Relaxed point defects in CaZrN2 (R-3m)

Each is one defect in a periodic cell, named by the atoms that it adds and removes. Nearby atoms may have rearranged, and its site needn't be the most stable one. Unless it was free, the lattice is the bulk crystal's, which may come from another functional.

N in place of one Zr atom (Ca16N33Zr15, charge +1), loosely relaxed in r2SCAN:
64
Lattice="6.6207 -3.8225 -5.596 0 7.645 -5.596 6.6207 3.8225 5.596" pbc="T T T"
Ca 6.608 3.816 -11.147
N 6.623 1.91 -9.581
N 4.964 4.785 -9.579
N 8.285 4.782 -9.575
Zr 4.973 2.864 -8.365
Zr 9.861 5.691 -8.308
N 6.616 3.821 -7.167
Ca 8.228 -0.952 -5.609
Ca 11.572 4.774 -5.594
Ca 3.291 7.604 -5.608
Ca 9.919 7.643 -5.595
Ca 6.629 1.964 -5.515
Ca 8.218 4.747 -5.522
Ca 5.011 4.757 -5.517
N 4.763 2.743 -4.069
N 8.506 2.741 -4.105
N 6.622 5.994 -4.105
N 3.288 0.008 -4.006
N 9.92 0.008 -4.014
N 6.607 0.053 -3.954
N 1.654 2.845 -4.01
N 11.641 2.849 -4.017
N 3.347 5.695 -3.955
N 9.902 5.722 -3.995
N 4.963 8.586 -4.015
N 8.28 8.665 -4.015
Zr 4.824 0.941 -2.935
Zr 8.394 0.968 -2.941
Zr 3.217 3.71 -2.928
Zr 9.85 3.799 -2.854
Zr 8.224 6.631 -2.854
Zr 5.042 6.781 -2.945
Zr 6.6 -1.885 -2.764
Zr 13.175 3.855 -2.779
Zr 1.671 6.664 -2.766
Zr 9.93 9.483 -2.777
Zr 6.641 9.573 -2.77
N 6.492 2.397 -1.667
N 5.333 4.413 -1.672
N 4.975 -0.921 -1.591
N 8.281 -0.936 -1.599
N 3.282 1.9 -1.58
N 9.886 1.908 -1.599
N 6.309 3.633 -1.636
N 1.7 4.768 -1.596
N 11.622 4.777 -1.598
N 3.323 7.643 -1.595
N 6.587 7.626 -1.603
N 9.941 7.675 -1.598
N 8.347 4.835 -1.538
Ca 9.933 5.732 -0.074
Ca 6.647 0.054 -0.044
Ca 8.322 2.922 0.019
Ca 11.569 2.863 -0.016
Ca 3.375 5.729 -0.042
Ca 6.694 5.754 0.02
Ca 8.264 8.589 -0.012
Ca 4.814 2.776 0.163
N 6.597 3.819 1.586
Zr 4.999 4.776 2.818
Zr 8.24 4.755 2.829
N 4.967 2.875 4.005
N 8.247 2.865 4.009
N 6.601 5.715 4.009

N in place of one Zr atom (Ca16N33Zr15, charge -1), loosely relaxed in r2SCAN:
64
Lattice="6.6207 -3.8225 -5.596 0 7.645 -5.596 6.6207 3.8225 5.596" pbc="T T T"
N 6.621 1.916 -9.602
N 4.961 4.786 -9.606
N 8.276 4.779 -9.607
Zr 4.958 2.866 -8.379
Zr 8.274 2.878 -8.383
N 6.624 3.833 -7.182
Ca 13.237 7.63 -5.584
Ca 6.617 1.969 -5.537
Ca 5.016 4.766 -5.535
Ca 8.224 4.77 -5.536
N 4.787 2.749 -4.069
N 8.435 2.756 -4.061
N 6.622 5.979 -4.089
N 3.303 0.009 -4.018
N 6.624 0.05 -3.992
N 9.937 0.009 -4.02
N 1.615 2.848 -4.007
N 11.619 2.84 -4.008
N 3.33 5.725 -4.016
N 9.912 5.724 -4.01
N 4.956 8.673 -4.041
N 8.287 8.653 -4.037
Zr 4.804 0.941 -2.964
Zr 8.433 0.928 -2.96
Zr 6.618 -1.86 -2.776
Zr 0.005 3.85 -2.822
Zr 3.373 3.838 -2.813
Zr 9.865 3.839 -2.808
Zr 5.02 6.593 -2.821
Zr 8.202 6.615 -2.835
Zr 3.329 9.484 -2.783
Zr 6.614 9.548 -2.809
Zr 9.918 9.487 -2.777
N 6.681 3.069 -2.226
N 4.98 -0.934 -1.607
N 8.262 -0.924 -1.609
N 3.339 1.902 -1.603
N 9.913 1.894 -1.603
N 6.635 2.101 -1.552
N 1.619 4.793 -1.605
N 11.612 4.801 -1.605
N 6.622 7.634 -1.602
N 3.276 7.691 -1.595
N 9.965 7.691 -1.596
N 8.429 4.824 -1.531
N 4.802 4.852 -1.539
Ca 6.618 5.692 -0.077
Ca 3.327 -0.005 -0.019
Ca 6.617 0.042 -0.023
Ca 9.92 -0.01 -0.019
Ca 1.646 2.868 -0.032
Ca 4.886 2.949 0.018
Ca 8.362 2.944 0.026
Ca 11.595 2.875 -0.031
Ca 3.311 5.78 -0.045
Ca 9.912 5.784 -0.046
Ca 4.96 8.584 -0.001
Ca 8.279 8.588 -0.004
N 6.624 3.83 1.557
Zr 5.01 4.822 2.788
Zr 8.226 4.803 2.787
N 4.976 2.858 3.991
N 8.264 2.87 3.991
N 6.621 5.715 4.01

N in place of one Zr atom (Ca16N33Zr15, charge -3, atomic moments summing to 1.3 μB), loosely relaxed in r2SCAN:
64
Lattice="6.6207 -3.8225 -5.596 0 7.645 -5.596 6.6207 3.8225 5.596" pbc="T T T"
N 6.621 1.935 -9.629
N 4.961 4.798 -9.631
N 8.279 4.796 -9.631
N 6.621 3.84 -7.2
Ca 6.62 -3.81 -5.602
Ca 5.005 4.761 -5.552
Ca 8.236 4.759 -5.551
Ca 6.621 7.605 -5.564
Ca 6.622 1.996 -5.538
N 4.736 2.784 -4.119
N 8.504 2.785 -4.119
N 6.621 5.918 -4.054
N 3.306 0.033 -4.006
N 9.934 0.033 -4.007
N 6.621 0.054 -4.004
N 1.604 2.862 -4.013
N 11.638 2.862 -4.012
N 3.318 5.745 -4.038
N 9.924 5.745 -4.039
N 4.958 8.666 -4.019
N 8.283 8.666 -4.019
Zr 4.897 1.031 -2.899
Zr 8.343 1.03 -2.899
Zr 6.621 -1.856 -2.775
Zr 0 3.856 -2.822
Zr 3.402 3.852 -2.818
Zr 9.839 3.851 -2.819
Zr 5.022 6.589 -2.815
Zr 8.218 6.589 -2.815
Zr 1.663 6.701 -2.796
Zr 11.576 6.698 -2.795
Zr 3.317 9.534 -2.791
Zr 6.621 9.539 -2.821
Zr 9.926 9.533 -2.791
N 6.619 2.669 -2.199
N 4.962 -0.977 -1.614
N 8.278 -0.975 -1.615
N 3.329 1.932 -1.592
N 9.912 1.933 -1.593
N 1.617 4.816 -1.611
N 11.622 4.818 -1.611
N 4.785 4.896 -1.552
N 8.456 4.896 -1.553
N 3.27 7.7 -1.613
N 6.621 7.657 -1.593
N 9.972 7.7 -1.612
N 6.621 1.711 -1.313
Ca 6.619 5.693 -0.088
Ca 3.34 0.015 -0.018
Ca 9.902 0.014 -0.018
Ca 1.657 2.902 -0.026
Ca 4.953 2.93 -0.024
Ca 8.287 2.93 -0.024
Ca 11.581 2.903 -0.025
Ca 3.328 5.768 -0.041
Ca 9.912 5.769 -0.042
Ca 4.954 8.59 -0.016
Ca 8.286 8.591 -0.016
N 6.62 3.856 1.571
Zr 4.982 4.816 2.768
Zr 8.259 4.815 2.766
N 4.971 2.888 4
N 8.269 2.889 4
N 6.62 5.75 4.012

N in place of one Zr atom (Ca16N33Zr15, charge -5), loosely relaxed in r2SCAN:
64
Lattice="6.6207 -3.8225 -5.596 0 7.645 -5.596 6.6207 3.8225 5.596" pbc="T T T"
N 6.622 1.943 -9.632
N 4.962 4.807 -9.649
N 8.288 4.811 -9.647
Zr 6.616 0.012 -8.398
N 6.619 3.846 -7.204
Ca 4.947 -0.901 -5.61
Ca 8.29 -0.9 -5.613
Ca 1.671 4.768 -5.61
Ca 4.997 4.766 -5.556
Ca 8.244 4.761 -5.551
Ca 6.619 2.023 -5.511
Ca 6.625 7.563 -5.536
N 4.71 2.861 -4.171
N 8.53 2.855 -4.157
N 3.279 0.026 -4.02
N 6.619 0.019 -4.022
N 9.954 0.03 -4.022
N 1.599 2.865 -4.015
N 11.643 2.874 -4.019
N 3.309 5.764 -4.044
N 9.933 5.767 -4.046
N 6.623 5.885 -4.024
N 4.971 8.663 -4.006
N 8.277 8.667 -4.006
Zr 6.614 -1.859 -2.776
Zr 9.914 -1.909 -2.811
Zr 1.68 0.983 -2.842
Zr 5.036 1.085 -2.805
Zr 8.213 1.088 -2.814
Zr 3.445 3.834 -2.843
Zr 9.808 3.84 -2.839
Zr 5.02 6.584 -2.802
Zr 8.225 6.581 -2.802
Zr 1.673 6.689 -2.788
Zr 11.569 6.699 -2.785
N 6.599 2.513 -2.262
N 4.956 -1.012 -1.607
N 8.289 -1.017 -1.607
N 3.333 1.949 -1.593
N 9.904 1.954 -1.597
N 1.606 4.841 -1.607
N 11.633 4.839 -1.607
N 8.444 4.919 -1.551
N 3.275 7.702 -1.619
N 6.62 7.667 -1.576
N 9.964 7.699 -1.619
N 4.796 4.923 -1.548
N 6.626 1.566 -1.253
Ca 5.015 2.909 -0.078
Ca 8.227 2.911 -0.076
Ca 6.617 5.697 -0.075
Ca 0.004 0.022 -0.016
Ca 3.357 0.026 -0.018
Ca 9.885 0.027 -0.021
Ca 3.32 5.738 -0.028
Ca 9.917 5.735 -0.027
Ca 4.947 8.594 -0.018
N 6.617 3.855 1.577
Zr 6.616 1.886 2.757
Zr 9.935 1.916 2.787
Zr 4.946 4.801 2.751
N 4.967 2.909 4.002
N 8.284 2.899 4.004
N 6.618 5.768 4.019

N in place of one Zr atom (Ca16N33Zr15, charge -2, atomic moments summing to 0.7 μB), loosely relaxed in r2SCAN:
64
Lattice="6.6207 -3.8225 -5.596 0 7.645 -5.596 6.6207 3.8225 5.596" pbc="T T T"
Ca 6.62 3.821 -11.189
N 6.621 1.926 -9.61
N 4.961 4.784 -9.613
N 8.281 4.782 -9.612
Zr 6.62 0.036 -8.416
Zr 4.963 2.882 -8.381
Zr 8.275 2.884 -8.382
N 6.621 3.831 -7.174
Ca 1.663 4.774 -5.6
Ca 11.577 4.773 -5.6
Ca 6.621 1.97 -5.528
Ca 5.013 4.773 -5.535
Ca 8.227 4.771 -5.533
N 4.761 2.762 -4.079
N 8.477 2.764 -4.077
N 6.621 5.961 -4.078
N 3.299 0.02 -4.021
N 6.622 0.029 -4.006
N 9.943 0.02 -4.022
N 1.611 2.855 -4.012
N 11.63 2.856 -4.011
N 3.325 5.733 -4.016
N 9.916 5.734 -4.017
N 4.957 8.684 -4.04
N 8.285 8.683 -4.039
Zr 4.837 0.961 -2.943
Zr 8.404 0.957 -2.943
Zr 6.62 -1.856 -2.773
Zr 9.863 3.849 -2.795
Zr 3.376 3.85 -2.795
Zr 5.022 6.597 -2.815
Zr 8.219 6.599 -2.814
Zr 3.33 9.508 -2.785
Zr 9.912 9.508 -2.785
N 6.621 2.749 -2.329
N 4.975 -0.949 -1.607
N 8.266 -0.945 -1.608
N 3.341 1.912 -1.595
N 9.902 1.913 -1.597
N 1.62 4.805 -1.6
N 11.621 4.807 -1.599
N 4.788 4.891 -1.552
N 8.454 4.891 -1.553
N 3.265 7.702 -1.596
N 6.621 7.654 -1.597
N 9.977 7.701 -1.596
N 6.622 1.896 -1.438
Ca 6.619 5.703 -0.086
Ca 3.33 0.001 -0.018
Ca 6.621 0.024 -0.001
Ca 9.911 0 -0.017
Ca 1.65 2.878 -0.029
Ca 4.923 2.946 -0.001
Ca 8.319 2.946 0
Ca 11.588 2.878 -0.028
Ca 3.32 5.783 -0.039
Ca 9.92 5.784 -0.039
N 6.621 3.861 1.561
Zr 6.621 1.897 2.777
Zr 4.996 4.816 2.776
Zr 8.243 4.815 2.774
N 4.975 2.875 3.995
N 8.266 2.875 3.994
N 6.621 5.729 4.005

N in place of one Zr atom (Ca16N33Zr15, charge -4, atomic moments summing to 0.7 μB), loosely relaxed in r2SCAN:
64
Lattice="6.6207 -3.8225 -5.596 0 7.645 -5.596 6.6207 3.8225 5.596" pbc="T T T"
N 6.623 1.935 -9.631
N 4.957 4.795 -9.636
N 8.288 4.795 -9.634
Zr 6.623 0.03 -8.405
Zr 4.955 2.887 -8.382
Zr 8.281 2.88 -8.386
N 6.617 3.836 -7.193
Ca 6.623 -3.804 -5.603
Ca 4.947 -0.908 -5.607
Ca 1.675 4.766 -5.613
Ca 4.995 4.766 -5.553
Ca 6.617 2.009 -5.518
Ca 8.237 4.764 -5.549
Ca 6.619 7.598 -5.548
N 4.711 2.843 -4.139
N 8.519 2.793 -4.144
N 3.286 0.029 -4.02
N 6.622 0.01 -4.016
N 9.936 0.033 -4.01
N 1.6 2.866 -4.015
N 11.638 2.868 -4.012
N 3.314 5.761 -4.035
N 9.924 5.751 -4.042
N 6.614 5.906 -4.047
N 4.96 8.675 -4.009
N 8.272 8.67 -4.018
Zr 8.32 1.051 -2.893
Zr 6.621 -1.85 -2.78
Zr 4.997 1.07 -2.834
Zr 3.412 3.836 -2.837
Zr 9.833 3.85 -2.824
Zr 5.025 6.569 -2.808
Zr 8.23 6.588 -2.806
Zr 3.314 9.541 -2.789
N 6.642 2.528 -2.286
N 4.96 -1.001 -1.62
N 8.279 -0.976 -1.606
N 3.33 1.945 -1.593
N 9.904 1.936 -1.596
N 1.608 4.826 -1.607
N 11.615 4.817 -1.61
N 8.453 4.914 -1.562
N 3.268 7.702 -1.61
N 6.623 7.672 -1.588
N 9.968 7.698 -1.625
N 4.809 4.899 -1.545
N 6.564 1.666 -1.272
Ca 8.242 2.923 -0.068
Ca 6.621 5.702 -0.082
Ca 3.35 0.021 -0.016
Ca 9.898 0.024 -0.015
Ca 1.659 2.907 -0.025
Ca 4.953 2.925 -0.02
Ca 9.917 5.747 -0.028
Ca 3.332 5.755 -0.044
Ca 4.954 8.592 -0.013
N 6.616 3.868 1.573
Zr 6.624 1.89 2.766
Zr 9.93 1.918 2.791
Zr 4.99 4.815 2.769
Zr 8.288 4.804 2.754
N 4.966 2.896 4.006
N 8.279 2.897 4.005
N 6.615 5.755 4.019

Ca in place of one N atom (Ca17N31Zr16, charge +3), loosely relaxed in r2SCAN:
64
Lattice="6.6207 -3.8225 -5.596 0 7.645 -5.596 6.6207 3.8225 5.596" pbc="T T T"
Ca 6.621 3.823 -11.182
N 6.619 1.949 -9.557
N 4.986 4.766 -9.568
N 8.254 4.768 -9.568
Ca 6.619 1.422 -5.666
Ca 4.536 5.013 -5.665
Ca 8.716 5.023 -5.668
Ca 6.627 3.827 -5.254
N 4.963 2.871 -4.074
N 8.281 2.864 -4.072
N 6.619 5.738 -4.056
N 6.618 -0.075 -3.995
N 3.313 0.001 -4.017
N 9.93 -0.001 -4.017
N 1.658 2.874 -4.021
N 11.584 2.875 -4.022
N 3.261 5.791 -3.987
N 9.977 5.791 -3.978
N 4.963 8.6 -4.021
N 8.278 8.6 -4.021
Zr 6.622 -1.833 -2.854
Zr 1.725 6.633 -2.857
Zr 11.524 6.635 -2.86
Zr 4.935 0.95 -2.807
Zr 8.305 0.956 -2.806
Zr 3.299 3.78 -2.801
Zr 9.942 3.783 -2.8
Zr 4.979 6.706 -2.816
Zr 8.266 6.704 -2.814
Zr 6.619 3.823 -2.553
N 4.952 -0.922 -1.626
N 8.288 -0.923 -1.627
N 3.327 1.927 -1.628
N 6.622 1.921 -1.6
N 9.913 1.926 -1.627
N 11.567 4.749 -1.634
N 1.675 4.755 -1.634
N 4.977 4.772 -1.598
N 8.264 4.773 -1.597
N 3.354 7.655 -1.616
N 6.618 7.652 -1.62
N 9.88 7.66 -1.615
Ca 6.62 -0.007 -0.026
Ca 3.271 0.068 -0.028
Ca 9.969 0.071 -0.027
Ca 1.695 2.795 -0.027
Ca 11.545 2.793 -0.026
Ca 4.957 2.859 0.019
Ca 8.284 2.86 0.02
Ca 3.306 5.738 -0.024
Ca 6.622 5.746 0.018
Ca 9.938 5.74 -0.026
Ca 5.049 8.593 -0.039
Ca 8.192 8.594 -0.038
N 6.62 3.83 1.592
Zr 3.333 1.917 2.743
Zr 9.908 1.914 2.748
Zr 6.62 7.605 2.746
Zr 6.621 1.913 2.778
Zr 4.981 4.758 2.771
Zr 8.259 4.757 2.771
N 4.962 2.875 3.988
N 8.276 2.875 3.986
N 6.621 5.744 3.989

Ca in place of one N atom (Ca17N31Zr16, charge +5), loosely relaxed in r2SCAN:
64
Lattice="6.6207 -3.8225 -5.596 0 7.645 -5.596 6.6207 3.8225 5.596" pbc="T T T"
Ca 6.62 3.821 -11.172
N 6.621 1.948 -9.538
N 5 4.756 -9.543
N 8.241 4.756 -9.543
Ca 6.621 1.375 -5.598
Ca 4.475 5.049 -5.609
Ca 8.77 5.052 -5.611
Ca 6.622 3.847 -5.451
N 5.01 2.895 -4.126
N 8.231 2.895 -4.124
N 6.621 5.683 -4.115
N 6.621 -0.091 -3.985
N 3.323 -0.008 -4.002
N 9.918 -0.009 -4.002
N 1.658 2.877 -4
N 11.583 2.877 -4
N 3.233 5.78 -3.982
N 10.007 5.779 -3.98
N 4.952 8.59 -4.003
N 8.289 8.589 -4.002
Zr 6.621 -1.765 -2.904
Zr 1.785 6.615 -2.901
Zr 11.455 6.614 -2.903
Zr 4.924 0.969 -2.784
Zr 8.318 0.97 -2.783
Zr 3.304 3.78 -2.781
Zr 9.938 3.78 -2.78
Zr 5.002 6.718 -2.781
Zr 8.24 6.718 -2.781
Zr 6.621 3.823 -2.627
N 4.989 -0.95 -1.616
N 8.252 -0.948 -1.617
N 3.338 1.925 -1.632
N 6.62 1.919 -1.626
N 9.904 1.925 -1.631
N 1.671 4.79 -1.616
N 4.972 4.772 -1.624
N 8.268 4.771 -1.624
N 11.569 4.788 -1.616
N 3.306 7.621 -1.617
N 6.621 7.617 -1.627
N 9.934 7.623 -1.616
Ca 6.62 0 -0.017
Ca 3.268 0.086 -0.028
Ca 9.973 0.086 -0.027
Ca 1.708 2.79 -0.029
Ca 11.533 2.79 -0.028
Ca 4.973 2.871 0.015
Ca 8.27 2.872 0.015
Ca 3.309 5.736 -0.015
Ca 6.622 5.727 0.016
Ca 9.933 5.737 -0.017
Ca 5.06 8.59 -0.026
Ca 8.181 8.591 -0.027
N 6.62 3.821 1.6
Zr 3.339 1.93 2.747
Zr 9.904 1.931 2.748
Zr 6.621 1.935 2.772
Zr 4.989 4.767 2.773
Zr 8.251 4.767 2.773
Zr 6.622 7.62 2.753
N 4.957 2.858 3.996
N 8.282 2.859 3.995
N 6.621 5.739 3.994

Ca in place of one N atom (Ca17N31Zr16, charge +4, atomic moments summing to 0.3 μB), loosely relaxed in r2SCAN:
64
Lattice="6.6207 -3.8225 -5.596 0 7.645 -5.596 6.6207 3.8225 5.596" pbc="T T T"
Ca 6.62 3.821 -11.171
N 4.989 4.764 -9.556
N 8.252 4.764 -9.557
N 6.62 1.946 -9.548
Ca 6.619 1.39 -5.638
Ca 4.507 5.034 -5.641
Ca 8.743 5.041 -5.643
Ca 6.627 3.832 -5.351
N 4.988 2.884 -4.103
N 8.255 2.879 -4.1
N 6.62 5.714 -4.085
N 6.62 -0.083 -3.985
N 3.316 -0.001 -4.008
N 9.926 -0.003 -4.009
N 1.658 2.877 -4.013
N 11.583 2.878 -4.014
N 3.246 5.782 -3.982
N 9.994 5.783 -3.975
N 4.961 8.597 -4.013
N 8.28 8.596 -4.013
Zr 6.621 -1.798 -2.874
Zr 1.754 6.629 -2.875
Zr 11.491 6.63 -2.877
Zr 4.922 0.967 -2.796
Zr 8.318 0.971 -2.796
Zr 3.3 3.773 -2.793
Zr 9.94 3.773 -2.792
Zr 4.997 6.711 -2.802
Zr 8.246 6.71 -2.801
Zr 6.62 3.817 -2.588
N 4.967 -0.929 -1.625
N 8.273 -0.929 -1.625
N 3.328 1.922 -1.625
N 6.621 1.922 -1.61
N 9.913 1.921 -1.623
N 1.679 4.768 -1.626
N 4.977 4.772 -1.612
N 8.264 4.773 -1.612
N 11.562 4.765 -1.626
N 3.335 7.638 -1.618
N 6.619 7.637 -1.624
N 9.903 7.642 -1.617
Ca 6.62 -0.005 -0.025
Ca 3.268 0.074 -0.023
Ca 9.972 0.076 -0.022
Ca 1.698 2.792 -0.024
Ca 11.542 2.791 -0.024
Ca 4.962 2.863 0.019
Ca 8.279 2.864 0.02
Ca 3.308 5.735 -0.022
Ca 6.621 5.737 0.018
Ca 9.935 5.737 -0.024
Ca 5.055 8.596 -0.03
Ca 8.187 8.596 -0.03
N 6.62 3.827 1.593
Zr 3.335 1.919 2.743
Zr 9.906 1.918 2.747
Zr 6.62 7.61 2.747
Zr 6.621 1.926 2.775
Zr 4.987 4.762 2.772
Zr 8.252 4.761 2.772
N 4.96 2.87 3.991
N 8.278 2.871 3.99
N 6.621 5.742 3.994

Zr in place of one N atom (Ca16N31Zr17, charge +5), loosely relaxed in r2SCAN:
64
Lattice="6.6207 -3.8225 -5.596 0 7.645 -5.596 6.6207 3.8225 5.596" pbc="T T T"
Ca 6.62 3.823 -11.176
N 6.619 1.953 -9.541
N 4.997 4.756 -9.544
N 8.244 4.758 -9.545
Ca 6.62 1.363 -5.719
Ca 4.49 5.048 -5.72
Ca 8.757 5.052 -5.722
Zr 6.621 3.823 -5.032
N 5.042 2.91 -4.18
N 8.2 2.908 -4.175
N 6.619 5.646 -4.154
N 6.62 -0.083 -3.981
N 3.33 -0.001 -4.017
N 9.911 -0.001 -4.018
N 1.667 2.88 -4.018
N 11.573 2.879 -4.018
N 3.243 5.78 -3.976
N 9.994 5.778 -3.971
N 4.955 8.584 -4.02
N 8.285 8.584 -4.02
Zr 6.621 -1.82 -2.856
Zr 1.73 6.644 -2.86
Zr 11.514 6.644 -2.863
Zr 4.928 0.92 -2.785
Zr 8.312 0.92 -2.783
Zr 3.262 3.808 -2.784
Zr 9.982 3.811 -2.782
Zr 4.951 6.734 -2.793
Zr 8.294 6.735 -2.793
Zr 6.622 3.83 -2.394
N 1.697 4.73 -1.651
N 4.95 -0.896 -1.644
N 8.29 -0.897 -1.644
N 3.333 1.925 -1.647
N 6.621 1.912 -1.589
N 9.908 1.924 -1.647
N 11.546 4.726 -1.649
N 4.965 4.778 -1.586
N 8.276 4.778 -1.583
N 3.374 7.636 -1.642
N 6.619 7.629 -1.648
N 9.864 7.641 -1.64
Ca 6.62 -0.004 -0.019
Ca 3.255 0.076 -0.026
Ca 9.984 0.078 -0.026
Ca 1.693 2.779 -0.027
Ca 11.547 2.779 -0.027
Ca 4.939 2.852 0.039
Ca 8.304 2.853 0.04
Ca 3.306 5.739 -0.02
Ca 9.939 5.741 -0.021
Ca 6.622 5.769 0.044
Ca 5.062 8.603 -0.031
Ca 8.18 8.604 -0.031
N 6.621 3.826 1.586
Zr 3.348 1.93 2.727
Zr 9.894 1.93 2.729
Zr 6.621 7.606 2.73
Zr 6.62 1.932 2.775
Zr 4.983 4.762 2.771
Zr 8.257 4.762 2.771
N 4.959 2.864 3.985
N 8.279 2.865 3.983
N 6.62 5.743 3.98

Zr in place of one N atom (Ca16N31Zr17, charge +7), loosely relaxed in r2SCAN:
64
Lattice="6.6207 -3.8225 -5.596 0 7.645 -5.596 6.6207 3.8225 5.596" pbc="T T T"
Ca 6.62 3.822 -11.184
N 6.621 1.951 -9.535
N 5.001 4.754 -9.54
N 8.24 4.754 -9.54
Ca 6.62 1.287 -5.681
Ca 4.413 5.09 -5.683
Ca 8.83 5.092 -5.684
Ca 3.319 1.919 -5.611
Zr 6.621 3.834 -5.15
N 5.094 2.952 -4.209
N 8.146 2.953 -4.206
N 6.621 5.58 -4.185
N 6.621 -0.088 -3.965
N 3.339 0.001 -4.006
N 9.903 0.001 -4.006
N 1.673 2.886 -4.007
N 11.567 2.886 -4.008
N 3.231 5.78 -3.968
N 10.01 5.779 -3.967
N 4.952 8.572 -4.005
N 8.289 8.571 -4.004
Zr 6.621 -1.788 -2.91
Zr 1.768 6.625 -2.905
Zr 11.473 6.625 -2.906
Zr 4.919 0.917 -2.759
Zr 8.321 0.915 -2.757
Zr 3.256 3.804 -2.759
Zr 9.988 3.806 -2.756
Zr 4.956 6.745 -2.764
Zr 8.286 6.747 -2.764
Zr 6.621 3.828 -2.436
N 4.982 -0.924 -1.637
N 8.259 -0.924 -1.637
N 3.344 1.931 -1.643
N 6.621 1.911 -1.61
N 9.898 1.93 -1.643
N 1.689 4.769 -1.636
N 4.963 4.772 -1.607
N 8.278 4.771 -1.607
N 11.553 4.768 -1.636
N 3.331 7.616 -1.637
N 6.62 7.607 -1.648
N 9.908 7.618 -1.637
Ca 6.62 -0.006 -0.014
Ca 3.258 0.093 -0.029
Ca 9.983 0.094 -0.03
Ca 1.707 2.772 -0.027
Ca 11.535 2.772 -0.028
Ca 4.954 2.859 0.04
Ca 8.289 2.859 0.04
Ca 3.304 5.739 -0.014
Ca 6.622 5.751 0.04
Ca 5.075 8.599 -0.029
Ca 8.166 8.601 -0.03
N 6.621 3.824 1.602
Zr 3.352 1.937 2.715
Zr 9.89 1.939 2.716
Zr 6.622 7.601 2.717
Zr 6.621 1.941 2.779
Zr 4.986 4.769 2.776
Zr 8.254 4.768 2.777
N 4.948 2.855 3.987
N 8.291 2.857 3.987
N 6.621 5.751 3.987

Zr in place of one N atom (Ca16N31Zr17, charge +6, atomic moments summing to 0.4 μB), loosely relaxed in r2SCAN:
64
Lattice="6.6207 -3.8225 -5.596 0 7.645 -5.596 6.6207 3.8225 5.596" pbc="T T T"
Ca 6.62 3.821 -11.174
N 6.62 1.948 -9.536
N 4.996 4.758 -9.542
N 8.244 4.758 -9.544
Ca 6.62 1.317 -5.698
Ca 4.448 5.072 -5.7
Ca 8.799 5.076 -5.701
Zr 6.623 3.826 -5.102
N 5.074 2.933 -4.192
N 8.167 2.932 -4.187
N 6.62 5.608 -4.172
N 6.62 -0.083 -3.978
N 3.335 0 -4.01
N 9.907 0 -4.01
N 1.67 2.886 -4.014
N 11.571 2.886 -4.015
N 3.243 5.778 -3.976
N 9.998 5.777 -3.97
N 4.953 8.579 -4.013
N 8.287 8.577 -4.013
Zr 6.621 -1.794 -2.892
Zr 1.758 6.631 -2.893
Zr 11.485 6.631 -2.894
Zr 4.925 0.917 -2.771
Zr 8.315 0.918 -2.77
Zr 3.256 3.805 -2.769
Zr 9.986 3.806 -2.768
Zr 4.952 6.742 -2.775
Zr 8.291 6.743 -2.775
Zr 6.621 3.827 -2.413
N 4.966 -0.91 -1.639
N 8.274 -0.909 -1.639
N 3.337 1.926 -1.647
N 6.621 1.914 -1.596
N 9.905 1.924 -1.646
N 11.547 4.75 -1.641
N 1.694 4.752 -1.642
N 4.965 4.775 -1.597
N 8.275 4.775 -1.595
N 3.352 7.624 -1.636
N 6.62 7.62 -1.647
N 9.887 7.627 -1.636
Ca 6.62 -0.004 -0.018
Ca 3.255 0.083 -0.026
Ca 9.986 0.084 -0.026
Ca 1.7 2.775 -0.027
Ca 11.541 2.775 -0.027
Ca 4.943 2.854 0.04
Ca 8.299 2.855 0.04
Ca 3.304 5.738 -0.015
Ca 9.938 5.739 -0.017
Ca 6.622 5.76 0.043
Ca 5.067 8.605 -0.029
Ca 8.174 8.606 -0.029
N 6.62 3.823 1.592
Zr 3.349 1.931 2.723
Zr 9.893 1.932 2.725
Zr 6.621 7.601 2.727
Zr 6.621 1.935 2.775
Zr 4.988 4.767 2.772
Zr 8.252 4.766 2.772
N 4.956 2.862 3.984
N 8.283 2.864 3.984
N 6.621 5.745 3.987

Zr in place of one Ca atom (Ca15N32Zr17, charge +2), loosely relaxed in r2SCAN:
64
Lattice="6.6207 -3.8225 -5.596 0 7.645 -5.596 6.6207 3.8225 5.596" pbc="T T T"
Zr 6.607 3.834 -11.158
N 5.092 4.713 -9.777
N 8.189 4.722 -9.754
N 6.626 2.009 -9.745
N 6.624 3.828 -7.238
Ca 4.951 -0.918 -5.598
Ca 3.312 1.916 -5.599
Ca 6.623 1.926 -5.61
Ca 1.672 4.754 -5.598
Ca 4.978 4.777 -5.61
Ca 8.267 4.778 -5.608
N 3.286 -0.016 -3.97
N 6.629 0.015 -4.001
N 9.963 -0.017 -3.966
N 1.633 2.857 -3.972
N 4.965 2.864 -4.008
N 8.284 2.865 -4.009
N 11.618 2.856 -3.972
N 3.323 5.729 -4.005
N 6.622 5.74 -4.005
N 9.925 5.737 -4.004
N 4.968 8.632 -3.969
N 8.28 8.636 -3.969
Zr 3.275 -1.885 -2.773
Zr 6.621 -1.889 -2.804
Zr 1.662 0.976 -2.801
Zr 4.972 0.976 -2.801
Zr 8.269 0.974 -2.802
Zr 11.581 0.967 -2.789
Zr -0.001 3.825 -2.8
Zr 3.335 3.831 -2.802
Zr 6.625 3.825 -2.802
Zr 9.917 3.82 -2.804
Zr 1.669 6.687 -2.804
Zr 4.975 6.678 -2.799
Zr 8.274 6.677 -2.8
Zr 11.572 6.692 -2.812
Zr 6.621 9.543 -2.79
N 4.967 -0.988 -1.638
N 8.284 -0.986 -1.638
N 3.324 1.922 -1.6
N 6.624 1.909 -1.596
N 9.926 1.93 -1.596
N 1.629 4.795 -1.635
N 4.967 4.783 -1.595
N 8.283 4.784 -1.597
N 11.621 4.798 -1.639
N 6.62 7.637 -1.599
N 3.283 7.667 -1.633
N 9.961 7.665 -1.635
Ca 3.344 0.008 0.001
Ca 6.625 0.004 -0.002
Ca 9.906 0.011 0.001
Ca 1.676 2.9 -0.003
Ca 4.978 2.874 0.007
Ca 8.265 2.876 0.009
Ca 3.315 5.736 -0.003
Ca 6.625 5.726 0.007
Ca 4.95 8.577 -0.004
N 6.618 3.828 1.637
Zr 3.317 1.915 2.796
N 5.052 2.919 4.139
N 8.226 2.901 4.113
N 6.63 5.634 4.144
